Relaxed surfaces of Nb2CH2 (P-3m1)

Miller indices refer to the conventional cell with roughly a = 3.2 Å, c = 5.2 Å. A slab's termination, or an adsorbate's site, needn't be the most stable one. Unless it was free, the lattice is the bulk crystal's, which may come from another functional.

A (0001) slab (2 C, 4 H and 4 Nb atoms), relaxed in RPBE:
10
Lattice="3.2306 0 0 -1.6153 2.7978 0 0 0 24.1196" pbc="T T F"
H 0 1.865 7.28
Nb 1.615 0.933 8.294
C 0 0 9.446
Nb 0 1.865 10.645
H 1.615 0.933 11.496
H 0 1.865 12.624
Nb 1.615 0.933 13.474
C 0 0 14.674
Nb 0 1.865 15.825
H 1.615 0.933 16.84

A (0001) slab with CO added as an adsorbate (7 C, 12 H, 12 Nb and 1 O atoms), relaxed in RPBE with the first 18 atoms held:
32
Lattice="0 5.5956 0 -4.846 2.7978 0 0 0 24.1196" pbc="T T F"
H -3.231 1.865 6.03
H 0 1.865 6.03
H -1.615 4.663 6.03
Nb -1.615 0.933 7.044
Nb -3.231 3.73 7.044
Nb 0 3.73 7.044
C 0 0 8.196
C -1.615 2.798 8.196
C -3.231 5.596 8.196
Nb -3.231 1.865 9.395
Nb 0 1.865 9.395
Nb -1.615 4.663 9.395
H -1.615 0.933 10.246
H -3.231 3.73 10.246
H 0 3.73 10.246
H -3.231 1.865 11.374
H 0 1.865 11.374
H -1.615 4.663 11.374
Nb -1.6 0.941 12.249
Nb -3.246 3.739 12.249
Nb 0 3.713 12.249
C 0 0.028 13.445
C -1.592 2.784 13.444
C -3.255 5.582 13.445
Nb -3.231 1.865 14.551
Nb -1.615 4.663 14.551
Nb -0.001 1.865 14.731
H -3.162 3.691 15.553
H 0 3.81 15.55
H -1.685 6.488 15.551
C -0.004 1.866 16.901
O -0.007 1.866 18.057

A (0001) slab with CO added as an adsorbate (7 C, 12 H, 12 Nb and 1 O atoms), relaxed in RPBE with the first 18 atoms held:
32
Lattice="0 5.5956 0 -4.846 2.7978 0 0 0 24.1196" pbc="T T F"
H -3.231 1.865 6.03
H 0 1.865 6.03
H -1.615 4.663 6.03
Nb -1.615 0.933 7.044
Nb -3.231 3.73 7.044
Nb 0 3.73 7.044
C 0 0 8.196
C -1.615 2.798 8.196
C -3.231 5.596 8.196
Nb -3.231 1.865 9.395
Nb 0 1.865 9.395
Nb -1.615 4.663 9.395
H -1.615 0.933 10.246
H -3.231 3.73 10.246
H 0 3.73 10.246
H -3.231 1.865 11.374
H 0 1.865 11.374
H -1.615 4.663 11.374
Nb -3.211 3.733 12.23
Nb -0.017 3.719 12.231
Nb -1.608 6.508 12.265
C -4.835 2.806 13.414
C -3.258 5.554 13.436
C -1.583 2.848 13.475
Nb -3.22 7.45 14.51
Nb -0.03 1.869 14.629
Nb -1.603 4.818 14.77
H -0.019 3.758 15.513
H -3.023 3.605 15.608
H -2.635 6.062 15.901
C -0.929 6.039 16.297
O -0.46 1.342 16.965
